Relaxed structures from a DFT study of interstitial H near the interface of Si3N4 on Si(111)

They can include metastable forms and reference structures, such as a clean host or a free molecule. Learned potentials proposed many of the starting structures, and made any amorphous part.

A periodic cell (H26N83Si172, net moment 1 μB), relaxed in r2SCAN:
281
Lattice="11.5491 0 0 0 13.3358 0 -0.9832 0.6514 26.3475" pbc="T T T"
Si 1.602 3.402 0.504
Si 7.416 6.524 0.463
Si 11.134 6.703 0.481
Si 3.605 6.941 0.584
Si 11.215 0.325 0.741
Si 5.266 3.616 0.717
Si 1.777 10.199 0.677
Si 5.676 10.22 0.727
Si 3.487 0.202 0.784
Si 9.311 10.251 0.939
Si 9.338 3.398 1
Si 7.483 0.198 1.159
Si 1.633 5.702 1.188
Si 11.309 9.013 1.289
Si 7.464 8.867 1.397
Si 5.434 5.777 1.538
Si 3.676 9.115 1.471
Si 1.567 12.413 1.505
Si 3.476 2.398 1.582
Si 7.253 2.492 1.613
Si 9.312 5.678 1.595
Si 5.46 12.42 1.559
Si 11.316 2.425 1.725
Si 9.427 12.434 1.813
Si 1.663 5.701 3.672
Si 11.316 9.026 3.735
Si 7.44 8.992 3.801
Si 3.628 9.066 3.829
Si 3.549 2.401 3.925
Si 9.345 5.723 3.936
Si 5.505 5.76 3.9
Si 1.623 12.408 3.876
Si 5.478 12.421 3.9
Si 7.378 2.432 3.952
Si 11.297 2.393 4.034
Si 9.418 12.402 4.093
Si 1.686 7.913 4.539
Si 3.56 4.632 4.635
Si 9.391 7.958 4.623
Si 3.566 11.282 4.618
Si 7.416 11.256 4.604
Si 1.664 1.267 4.749
Si 5.478 1.297 4.716
Si 7.412 4.636 4.717
Si 11.311 4.639 4.654
Si 5.518 7.965 4.682
Si 11.326 11.221 4.693
Si 9.323 1.315 4.753
Si 1.691 7.913 6.933
Si -0.258 4.614 7.021
Si 3.587 4.605 7.02
Si 9.375 7.945 6.988
Si 5.514 7.961 7.034
Si -0.237 11.275 7.033
Si 3.588 11.281 6.961
Si 7.411 11.283 6.979
Si 1.674 1.276 7.094
Si 5.508 1.294 7.065
Si 9.334 1.289 7.1
Si 7.439 4.623 7.06
Si 1.689 10.145 7.716
Si 9.35 10.176 7.713
Si 1.654 3.514 7.843
Si -0.237 6.831 7.754
Si 3.602 6.811 7.795
Si 7.435 6.846 7.792
Si 5.497 10.19 7.796
Si -0.266 13.516 7.839
Si 3.607 13.474 7.801
Si 5.528 3.516 7.858
Si 9.357 3.503 7.862
Si 7.404 13.492 7.864
Si 1.691 10.176 10.04
Si 9.347 10.173 10.036
Si -0.232 6.814 10.101
Si 7.418 6.828 10.141
Si 3.629 13.461 10.135
Si 1.649 3.514 10.218
Si 5.57 3.507 10.244
Si 9.347 3.475 10.239
Si 3.632 6.779 10.162
Si 5.5 10.188 10.159
Si -0.257 13.549 10.211
Si 7.402 13.483 10.258
Si -0.25 9.073 10.701
Si 3.613 2.356 10.826
Si 3.566 9.018 10.821
Si 7.443 9.06 10.84
Si 9.359 5.734 10.863
Si 1.69 12.39 10.872
Si 9.374 12.36 10.877
Si 1.687 5.748 10.991
Si -0.274 2.44 11.107
Si 5.555 5.718 11.1
Si 5.478 12.36 11.104
Si 7.449 2.347 11.157
Si -0.277 9.068 12.989
Si 3.607 2.345 13.123
Si 3.493 9.035 13.133
Si 9.362 5.799 13.181
Si 7.393 9.075 13.162
Si 9.381 12.337 13.2
Si 1.671 12.448 13.212
Si 1.784 5.785 13.378
Si -0.292 2.565 13.539
Si 5.604 5.723 13.544
Si 5.419 12.325 13.543
Si 7.471 2.306 13.633
Si 9.362 8.039 13.863
Si -0.201 11.24 13.878
Si 1.666 1.362 14.028
Si 1.54 8.038 14.031
Si 5.436 8.069 14.01
Si 7.456 11.239 14.028
Si 3.652 4.474 14.08
Si 3.412 11.125 14.131
Si -0.245 5.028 14.191
Si 9.537 1.067 14.272
Si 5.318 1.216 14.333
Si 7.646 4.652 14.333
H 7.637 11.037 15.502
N 9.68 8.223 15.588
N 1.945 1.462 15.745
N 3.532 3.887 15.693
N 5.36 8.634 15.66
N 0.14 11.201 15.655
H 7.118 2.142 15.792
N -0.532 5.875 15.821
N 1.049 8.417 15.78
N 3.018 10.458 15.794
N 9.857 13.595 15.854
N 8.107 4.807 16.037
H 9.373 9.121 15.953
N 4.773 1.242 16.073
Si 1.353 10.09 16.211
Si 3.335 2.254 16.313
Si -0.424 7.61 16.287
H 6.103 8.27 16.253
H 1.509 0.807 16.393
Si 9.732 5.008 16.636
Si 4.315 9.581 16.621
Si -0.609 12.404 16.635
H -0.285 3.171 16.664
N 7.172 2.245 16.807
N 10.297 3.393 16.869
Si 8.764 13.388 17.191
Si 7.119 3.941 17.259
Si 4.035 4.404 17.274
N 7.049 13.023 17.257
Si 5.942 1.165 17.368
N 5.642 4.613 17.509
H 3.209 7.678 17.528
H 8.161 7.863 17.518
H 3.538 12.452 17.567
H 2.012 5.45 17.659
N 5.225 10.583 17.674
N 9.666 11.912 17.659
N 3.595 8.576 17.828
N 0.618 13.007 17.757
N 3.249 2.889 17.896
N 2.95 5.554 18.033
N 10.817 8.186 18.035
Si 6.625 11.515 18.02
N 1.186 10.292 18.053
N 9.588 5.818 18.157
Si 9.662 2.724 18.3
H 2.05 9.755 18.306
H 0.206 13.785 18.275
N 9.405 1.045 18.439
Si 9.25 7.433 18.383
N 7.852 10.363 18.527
N 3.245 12.177 18.5
N 8.183 3.615 18.646
Si 1.595 12.003 18.742
H 10.068 5.386 18.94
N 5.132 1.444 19.015
Si 0.028 9.29 19.098
Si 9.233 11.231 19.133
H 0.143 3.546 19.189
Si 4.484 11.179 19.188
Si 4.436 8.398 19.32
N 6.122 8.125 19.363
H 7.338 1.072 19.532
Si 3.756 2.561 19.453
N -0.588 2.898 19.458
N 5.91 12.085 19.473
Si 3.08 5.582 19.747
Si 7.34 9.264 19.68
Si 8.698 0.678 19.947
H 1.596 1.87 19.913
N 8.47 7.787 19.985
N 10.348 10.178 20.006
Si 7.791 4.186 20.176
N 3.709 7.136 20.154
Si 5.599 13.601 20.168
N 4.062 4.169 20.272
N 6.603 5.422 20.284
N 4.122 9.839 20.267
N 8.6 12.337 20.313
N 1.183 9.003 20.359
N 2.429 1.972 20.49
N 1.523 6.114 20.539
Si 6.821 7.02 20.471
N 1.517 11.975 20.45
H 9.079 7.881 20.806
N 9.284 4.537 20.937
Si 2.207 7.682 20.852
Si 10.373 3.165 21.034
N 9.168 1.821 21.161
N 6.772 3.246 21.235
Si 5.504 4.421 21.229
N 7.199 9.948 21.215
N 4.381 12.959 21.255
Si 1.366 10.502 21.394
N 6.579 0.659 21.567
Si 2.783 12.532 21.634
Si 7.737 11.564 21.719
N 0.35 3.922 21.798
Si 10.21 10.121 21.805
Si 0.667 5.582 21.92
Si 7.611 1.971 21.982
N 6.526 7.368 22.139
Si 3.771 9.663 22.051
Si 2.064 1.974 22.21
N 2.747 10.953 22.346
N 2.727 8.279 22.382
Si 9.422 5.056 22.529
N -0.84 6.222 22.527
N 0.15 10.457 22.525
Si 6.606 8.987 22.553
N 9.117 11.187 22.605
Si 5.492 13.152 22.575
N 9.609 8.716 22.758
N 2.43 13.692 22.772
N 5.18 5.006 22.866
N 6.529 11.901 23.01
H 2.612 5.503 23.121
N 5.083 9.563 23.07
N 0.589 1.919 23.193
N 3.326 2.711 23.245
N 8.053 5.528 23.324
N 1.693 5.91 23.291
N 9.946 3.615 23.386
Si 6.452 6.127 23.397
Si 0.097 3.526 23.5
N 7.811 1.911 23.673
Si 10.483 7.492 23.661
Si 1.977 7.565 23.794
Si 8.905 9.94 23.805
N 4.961 0.594 24.005
Si 3.295 1.096 24.038
Si 4.384 3.871 24.006
N 0.427 8.23 24.131
N 7.288 9.546 24.084
Si 5.944 10.669 24.085
Si 0.198 9.967 24.196
Si 6.355 1.544 24.569
Si 9.122 2.681 24.591
Si 0.578 1.713 24.907
N 5.603 3.006 24.863
N 10.176 10.186 24.905
Si 8.348 5.722 25.015
H 3.916 7.975 24.986
H 2.046 11.196 24.999
N 9.677 6.897 25.131
N 0.626 3.497 25.165
H 6.277 3.681 25.221
N 6.721 6.469 25.152
N 2.963 7.685 25.183
H 4.952 12.272 25.235
H 3.318 5.554 25.332
N 1.136 10.855 25.281
H 10.131 11.098 25.344
N 2.16 1.006 25.386
N 10.342 1.477 25.351
N 3.86 4.701 25.395
N 5.045 11.265 25.38
N 8.542 4.051 25.591
H 7.67 13.345 25.611
H 8.138 11.287 25.844
N 7.058 0.773 25.867

A periodic cell (H26N83Si172, net moment 1 μB), relaxed in r2SCAN:
281
Lattice="11.5491 0 0 0 13.3358 0 -0.9832 0.6514 26.3475" pbc="T T T"
Si 1.599 3.384 0.504
Si 7.41 6.513 0.471
Si 11.129 6.689 0.489
Si 3.596 6.921 0.607
Si 11.216 0.311 0.741
Si 5.265 3.599 0.723
Si 1.776 10.185 0.686
Si 5.673 10.205 0.731
Si 3.49 0.187 0.78
Si 9.309 10.239 0.944
Si 9.333 3.382 1.006
Si 7.484 0.185 1.156
Si 1.625 5.682 1.197
Si 11.307 8.998 1.296
Si 7.464 8.854 1.399
Si 5.432 5.759 1.545
Si 3.675 9.1 1.476
Si 1.57 12.401 1.503
Si 3.474 2.382 1.582
Si 7.25 2.476 1.616
Si 9.307 5.663 1.598
Si 5.462 12.406 1.557
Si 11.315 2.411 1.726
Si 9.428 12.424 1.812
Si 1.661 5.688 3.677
Si 11.317 9.016 3.738
Si 7.441 8.983 3.802
Si 3.63 9.057 3.833
Si 3.55 2.39 3.925
Si 5.506 5.75 3.904
Si 9.347 5.712 3.937
Si 1.627 12.4 3.874
Si 5.481 12.411 3.898
Si 7.379 2.422 3.952
Si 11.299 2.383 4.035
Si 9.42 12.393 4.092
Si 1.688 7.901 4.538
Si 3.562 4.62 4.635
Si 9.393 7.949 4.622
Si 7.419 11.247 4.602
Si 3.569 11.273 4.616
Si 1.666 1.258 4.748
Si 5.48 1.287 4.712
Si 7.414 4.625 4.715
Si 11.312 4.628 4.656
Si 5.521 7.955 4.682
Si 11.33 11.213 4.687
Si 9.325 1.306 4.75
Si 1.694 7.905 6.931
Si -0.255 4.607 7.021
Si 3.591 4.598 7.019
Si 9.38 7.938 6.986
Si 5.518 7.954 7.033
Si -0.23 11.271 7.024
Si 3.593 11.275 6.958
Si 7.416 11.276 6.976
Si 1.679 1.271 7.093
Si 5.513 1.287 7.06
Si 9.338 1.283 7.098
Si 7.444 4.616 7.057
Si 1.693 10.139 7.708
Si 9.358 10.172 7.704
Si 1.658 3.509 7.843
Si -0.233 6.824 7.753
Si 3.606 6.804 7.793
Si 7.441 6.838 7.788
Si 5.502 10.184 7.793
Si -0.262 13.511 7.835
Si 3.613 13.469 7.795
Si 5.534 3.509 7.853
Si 9.361 3.497 7.861
Si 7.408 13.486 7.861
Si 1.695 10.174 10.031
Si 9.363 10.174 10.025
Si -0.224 6.811 10.101
Si 7.427 6.824 10.135
Si 3.638 13.459 10.127
Si 1.655 3.514 10.219
Si 5.578 3.503 10.237
Si 9.353 3.473 10.237
Si 3.635 6.776 10.16
Si 5.506 10.184 10.155
Si -0.25 13.547 10.206
Si 7.408 13.48 10.254
Si -0.242 9.069 10.705
Si 3.62 2.354 10.82
Si 3.567 9.017 10.815
Si 7.459 9.06 10.82
Si 9.366 5.732 10.864
Si 1.699 12.389 10.861
Si 9.38 12.359 10.872
Si 1.693 5.748 10.999
Si -0.269 2.437 11.105
Si 5.56 5.714 11.091
Si 5.483 12.356 11.102
Si 7.455 2.344 11.155
Si -0.263 9.074 12.994
Si 3.616 2.348 13.116
Si 3.49 9.039 13.126
Si 7.42 9.078 13.136
Si 9.37 5.802 13.184
Si 9.392 12.336 13.194
Si 1.679 12.452 13.196
Si 1.788 5.799 13.389
Si -0.286 2.566 13.536
Si 5.608 5.725 13.532
Si 5.417 12.315 13.54
Si 7.48 2.305 13.633
Si 9.379 8.042 13.87
Si -0.186 11.248 13.872
Si 1.674 1.364 14.014
Si 5.455 8.08 13.957
Si 7.462 11.238 14.015
Si 3.656 4.478 14.076
Si 1.546 8.055 14.061
Si 3.4 11.123 14.138
Si -0.239 5.029 14.195
Si 9.546 1.064 14.27
Si 5.325 1.209 14.321
Si 7.645 4.658 14.33
H 7.645 11.027 15.49
N 9.691 8.224 15.598
N 5.417 8.696 15.583
N 0.161 11.218 15.625
N 1.957 1.461 15.729
N 3.546 3.882 15.689
H 7.107 2.17 15.786
N -0.531 5.874 15.823
N 1.057 8.427 15.801
N 3.014 10.454 15.796
N 9.87 13.594 15.847
N 8.092 4.826 16.037
H 9.398 9.13 15.955
N 4.779 1.226 16.064
H 6.193 8.384 16.163
Si 3.346 2.245 16.301
Si -0.408 7.613 16.302
Si 1.345 10.105 16.304
H 1.526 0.797 16.374
H -0.308 3.171 16.642
Si 9.722 5.019 16.63
Si 4.332 9.576 16.56
Si -0.576 12.403 16.634
N 7.153 2.271 16.8
N 10.275 3.398 16.851
N 7.073 13.028 17.243
Si 8.79 13.378 17.182
Si 7.104 3.962 17.26
Si 4.031 4.398 17.273
Si 5.951 1.164 17.355
H 3.228 7.64 17.427
N 5.631 4.64 17.528
H 8.192 7.878 17.545
H 3.471 12.487 17.501
N 5.26 10.592 17.6
H 1.989 5.433 17.662
N 3.692 8.494 17.733
N 9.689 11.917 17.661
N 0.645 13.069 17.722
N 3.261 2.874 17.888
N 2.926 5.527 18.04
N 1.032 10.401 18.025
Si 6.668 11.51 17.985
N 10.857 8.163 18.054
H 0.295 0.567 18.19
N 9.582 5.815 18.161
Si 9.646 2.731 18.282
N 9.395 1.054 18.428
Si 9.289 7.439 18.397
N 3.217 12.192 18.442
N 7.879 10.36 18.526
N 8.17 3.62 18.644
Si 1.551 11.96 18.685
H 10.107 5.386 18.916
N 5.141 1.434 19.01
Si 0.104 9.346 19.033
Si 4.495 11.234 19.032
Si 9.271 11.225 19.134
H 0.147 3.539 19.161
Si 4.465 8.303 19.219
Si 3.763 2.548 19.446
N -0.597 2.908 19.434
N 6.135 8.142 19.4
N 5.912 12.072 19.434
H 7.336 1.052 19.526
Si 3.068 5.56 19.747
Si 7.371 9.269 19.686
Si 8.704 0.672 19.935
H 1.619 1.791 19.907
H 3.013 9.799 19.874
N 8.485 7.787 20.004
N 10.372 10.165 20.016
N 3.696 7.13 20.137
N 4.017 9.833 20.126
Si 7.786 4.183 20.175
Si 5.617 13.589 20.154
N 4.06 4.159 20.275
N 6.602 5.425 20.296
N 8.611 12.332 20.309
N 1.236 9.025 20.355
N 1.537 11.97 20.424
N 2.438 1.961 20.486
Si 6.844 7.018 20.493
N 1.52 6.1 20.555
H 9.094 7.88 20.825
N 9.276 4.527 20.943
Si 2.195 7.661 20.857
Si 10.372 3.163 21.01
N 9.171 1.817 21.15
N 6.766 3.236 21.233
Si 5.501 4.415 21.232
N 7.184 9.96 21.213
N 4.399 12.944 21.243
Si 1.326 10.527 21.387
N 6.596 0.638 21.558
Si 2.795 12.531 21.601
Si 7.749 11.574 21.72
N 0.336 3.906 21.793
Si 10.206 10.104 21.798
Si 0.649 5.564 21.926
Si 7.617 1.963 21.975
Si 2.068 1.958 22.205
N 6.53 7.368 22.155
Si 3.717 9.62 22.175
N 2.735 10.939 22.321
N 2.726 8.226 22.408
Si 9.416 5.037 22.537
N 10.697 6.212 22.527
N 0.14 10.444 22.537
Si 6.619 8.987 22.555
N 9.12 11.176 22.605
Si 5.499 13.146 22.569
N 9.601 8.706 22.764
N 2.439 13.672 22.76
N 5.175 5.001 22.869
N 6.539 11.902 23.017
H 2.584 5.457 23.148
N 5.093 9.57 23.065
N 0.594 1.902 23.188
N 3.327 2.698 23.239
N 8.047 5.513 23.332
N 1.668 5.875 23.307
N 9.945 3.608 23.402
Si 6.45 6.116 23.407
Si 0.093 3.506 23.499
N 7.814 1.899 23.667
Si 10.468 7.476 23.666
Si 1.953 7.519 23.825
Si 8.907 9.937 23.808
Si 3.297 1.081 24.031
Si 4.383 3.858 24.006
N 4.965 13.921 23.996
N 0.416 8.213 24.135
N 7.289 9.545 24.087
Si 5.961 10.68 24.094
Si 0.194 9.951 24.206
Si 6.359 1.535 24.565
Si 9.121 2.667 24.597
Si 0.581 1.694 24.905
N 5.607 2.997 24.857
N 10.174 10.174 24.912
Si 8.342 5.706 25.025
H 3.919 7.868 25.002
H 2.037 11.199 25.007
N 9.67 6.883 25.136
N 0.63 3.476 25.164
H 6.279 3.67 25.221
N 6.715 6.458 25.158
N 2.946 7.655 25.2
H 4.939 12.261 25.239
N 10.343 1.46 25.349
H 3.281 5.511 25.344
N 1.135 10.836 25.286
N 2.164 0.985 25.379
N 3.855 4.679 25.398
H 10.133 11.081 25.36
N 5.036 11.254 25.378
N 8.533 4.033 25.597
H 7.678 13.34 25.609
H 8.136 11.275 25.847
N 7.059 0.764 25.864

A periodic cell (H26N83Si172, charge -1), relaxed in r2SCAN:
281
Lattice="11.5491 0 0 0 13.3358 0 -0.9832 0.6514 26.3475" pbc="T T T"
Si 7.439 6.513 0.447
Si 1.625 3.399 0.503
Si 11.15 6.688 0.452
Si 3.617 6.931 0.555
Si 1.788 10.196 0.581
Si 11.245 0.319 0.737
Si 5.286 3.614 0.715
Si 5.682 10.215 0.714
Si 3.511 0.201 0.797
Si 9.321 10.248 0.907
Si 9.351 3.399 1.014
Si 7.516 0.199 1.159
Si 1.649 5.699 1.183
Si 11.324 9.015 1.205
Si 7.477 8.864 1.38
Si 3.674 9.112 1.427
Si 5.45 5.778 1.527
Si 1.59 12.393 1.484
Si 3.496 2.398 1.589
Si 7.266 2.489 1.621
Si 9.333 5.68 1.596
Si 5.487 12.416 1.551
Si 11.333 2.42 1.725
Si 9.453 12.422 1.805
Si 1.678 5.7 3.666
Si 11.333 9.025 3.685
Si 7.456 8.99 3.784
Si 3.635 9.065 3.794
Si 3.567 2.4 3.927
Si 9.362 5.726 3.931
Si 5.52 5.759 3.888
Si 1.641 12.398 3.857
Si 5.5 12.42 3.89
Si 7.396 2.43 3.954
Si 11.315 2.39 4.031
Si 9.439 12.394 4.084
Si 1.694 7.917 4.527
Si 3.574 4.632 4.639
Si 9.41 7.964 4.613
Si 3.582 11.278 4.606
Si 7.433 11.254 4.604
Si 1.678 1.26 4.746
Si 5.494 1.296 4.719
Si 7.426 4.638 4.718
Si 11.325 4.638 4.656
Si 5.526 7.969 4.667
Si 11.344 11.21 4.683
Si 9.34 1.31 4.753
Si 1.7 7.914 6.923
Si -0.247 4.613 7.021
Si 3.595 4.606 7.024
Si 9.389 7.947 6.979
Si 5.521 7.961 7.022
Si -0.223 11.271 7.022
Si 3.601 11.278 6.952
Si 7.423 11.28 6.977
Si 1.686 1.273 7.091
Si 5.521 1.291 7.065
Si 9.346 1.286 7.1
Si 7.451 4.623 7.06
Si 1.7 10.146 7.718
Si 9.362 10.178 7.715
Si -0.228 6.831 7.76
Si 3.609 6.814 7.8
Si 7.443 6.849 7.791
Si 5.506 10.188 7.801
Si -0.255 13.513 7.845
Si 3.618 13.471 7.803
Si 1.661 3.513 7.854
Si 5.538 3.516 7.867
Si 9.366 3.502 7.871
Si 7.414 13.491 7.872
Si 1.7 10.175 10.04
Si 9.361 10.176 10.036
Si -0.224 6.815 10.108
Si 7.425 6.828 10.141
Si 3.639 13.459 10.135
Si 1.652 3.514 10.232
Si 9.355 3.475 10.249
Si 3.633 6.781 10.168
Si 5.506 10.185 10.164
Si -0.249 13.547 10.215
Si 5.577 3.506 10.253
Si 7.408 13.482 10.265
Si -0.243 9.074 10.717
Si 3.617 2.355 10.838
Si 3.567 9.018 10.835
Si 7.455 9.063 10.841
Si 9.363 5.737 10.878
Si 1.699 12.39 10.878
Si 9.379 12.363 10.887
Si 1.69 5.751 11.016
Si -0.273 2.436 11.132
Si 5.556 5.72 11.11
Si 5.481 12.358 11.118
Si 7.454 2.346 11.177
Si -0.266 9.076 13.003
Si 3.611 2.341 13.134
Si 3.483 9.033 13.144
Si 9.364 5.805 13.198
Si 7.411 9.074 13.159
Si 9.388 12.338 13.209
Si 1.677 12.446 13.212
Si 1.781 5.801 13.406
Si -0.294 2.566 13.571
Si 5.6 5.725 13.557
Si 5.41 12.311 13.556
Si 7.478 2.301 13.658
Si 9.378 8.046 13.884
Si -0.193 11.247 13.889
Si 1.669 1.357 14.036
Si 5.444 8.081 13.994
Si 7.458 11.239 14.023
Si 3.646 4.469 14.093
Si 1.534 8.057 14.083
Si -0.247 5.04 14.22
Si 3.396 11.112 14.16
Si 9.539 1.051 14.313
Si 5.322 1.203 14.345
Si 7.643 4.657 14.351
H 7.645 11.036 15.492
N 9.693 8.229 15.595
N 5.395 8.681 15.615
N 0.155 11.216 15.621
N 1.959 1.438 15.743
N 3.533 3.862 15.692
H 7.079 2.155 15.799
N -0.538 5.877 15.825
N 1.047 8.429 15.794
N 3.009 10.439 15.786
N 9.839 13.548 15.859
N 8.091 4.823 16.045
H 9.347 9.101 15.985
N 4.783 1.217 16.07
H 6.139 8.33 16.216
Si 3.348 2.223 16.322
Si 1.342 10.105 16.327
H 1.519 0.777 16.392
Si -0.415 7.637 16.352
Si 9.723 5.019 16.646
Si 4.299 9.551 16.613
H -0.311 3.177 16.663
Si -0.582 12.368 16.676
N 7.141 2.261 16.81
N 10.256 3.379 16.819
Si 8.766 13.322 17.205
Si 7.097 3.951 17.267
Si 4.024 4.386 17.281
N 7.04 13.004 17.26
Si 5.949 1.145 17.387
H 3.522 12.308 17.431
N 5.627 4.639 17.503
H 3.207 7.615 17.499
H 8.217 7.856 17.551
N 5.195 10.568 17.646
H 1.978 5.387 17.687
N 9.671 11.867 17.679
N 0.631 13.082 17.724
N 3.656 8.485 17.771
N 3.281 2.855 17.897
N 2.922 5.504 18.039
N 1.026 10.434 18.006
Si 6.577 11.497 18.02
N 10.861 8.193 18.059
H 0.272 0.575 18.193
N 9.609 5.814 18.169
Si 9.631 2.707 18.261
N 9.383 1.029 18.418
Si 9.312 7.448 18.428
N 3.246 12.185 18.399
N 7.783 10.343 18.489
N 8.167 3.612 18.641
Si 1.589 11.995 18.694
H 10.152 5.38 18.908
N 5.157 1.429 19.035
H 0.218 3.417 19.1
Si 0.084 9.441 19.119
Si 9.177 11.143 19.129
Si 4.423 11.157 19.139
Si 4.422 8.372 19.291
N -0.604 2.905 19.388
N 6.113 8.105 19.361
H 7.355 1.066 19.548
Si 3.777 2.541 19.467
N 5.86 12.063 19.467
Si 7.348 9.233 19.674
Si 3.08 5.557 19.75
Si 8.713 0.644 19.941
N 8.435 7.716 20.006
N 10.027 9.908 20.004
H 0.22 10.876 20.025
H 1.919 1.251 20.065
N 3.718 7.1 20.136
Si 7.787 4.168 20.18
N 4.103 9.818 20.235
Si 5.615 13.572 20.19
N 4.061 4.137 20.285
N 6.591 5.391 20.299
N 1.218 8.948 20.344
N 8.591 12.303 20.297
N 1.704 12.202 20.419
N 2.489 1.961 20.523
N 1.54 6.067 20.538
Si 6.798 6.996 20.459
Si 2.206 7.659 20.826
H 9.038 7.835 20.826
N 9.28 4.496 20.945
Si 10.402 3.156 20.962
N 9.21 1.803 21.149
N 6.779 3.214 21.242
Si 5.505 4.388 21.234
N 7.153 9.937 21.203
Si 1.249 10.626 21.172
N 4.439 12.985 21.33
N 6.654 0.619 21.58
Si 7.713 11.547 21.71
Si 2.848 12.517 21.67
N 0.322 3.904 21.779
Si 10.123 10.051 21.757
Si 0.655 5.564 21.892
Si 7.657 1.955 21.974
Si 3.698 9.654 22.014
N 6.498 7.354 22.137
Si 2.124 1.949 22.235
N 2.659 10.924 22.292
N 2.758 8.203 22.374
N 0.087 10.463 22.412
Si 9.437 5.033 22.524
N 10.702 6.217 22.498
Si 6.549 8.981 22.529
N 9.072 11.146 22.607
Si 5.549 13.164 22.612
N 9.561 8.676 22.78
N 2.481 13.679 22.824
N 5.197 4.986 22.875
N 5.029 9.578 23.046
N 6.537 11.887 23.046
H 2.565 5.45 23.148
N 0.641 1.932 23.207
N 3.364 2.712 23.277
N 8.058 5.507 23.317
N 1.647 5.866 23.303
Si 6.461 6.121 23.379
Si 0.123 3.537 23.494
N 9.979 3.652 23.457
Si 10.48 7.481 23.635
N 7.849 1.926 23.675
Si 1.963 7.544 23.755
Si 8.865 9.912 23.799
N 5.019 0.615 24.047
Si 4.418 3.873 24.019
Si 3.348 1.099 24.064
N 0.419 8.239 24.088
N 7.242 9.511 24.086
Si 0.182 9.987 24.074
Si 5.911 10.648 24.068
Si 6.402 1.574 24.582
Si 9.151 2.688 24.606
Si 0.624 1.724 24.913
N 5.643 3.03 24.9
H 3.886 7.981 24.945
N 10.173 10.189 24.877
H 2.015 11.236 24.884
Si 8.361 5.703 24.996
N 9.697 6.864 25.126
N 0.664 3.496 25.179
H 6.325 3.714 25.225
N 6.738 6.451 25.154
N 2.951 7.647 25.163
N 1.124 10.865 25.191
H 10.136 11.139 25.233
H 4.964 12.271 25.232
H 3.353 5.569 25.331
N 2.201 1.016 25.412
N 10.379 1.48 25.364
N 3.878 4.705 25.406
N 5.038 11.264 25.381
N 8.539 4.045 25.616
H 7.694 13.356 25.606
H 8.128 11.302 25.824
N 7.126 0.813 25.883
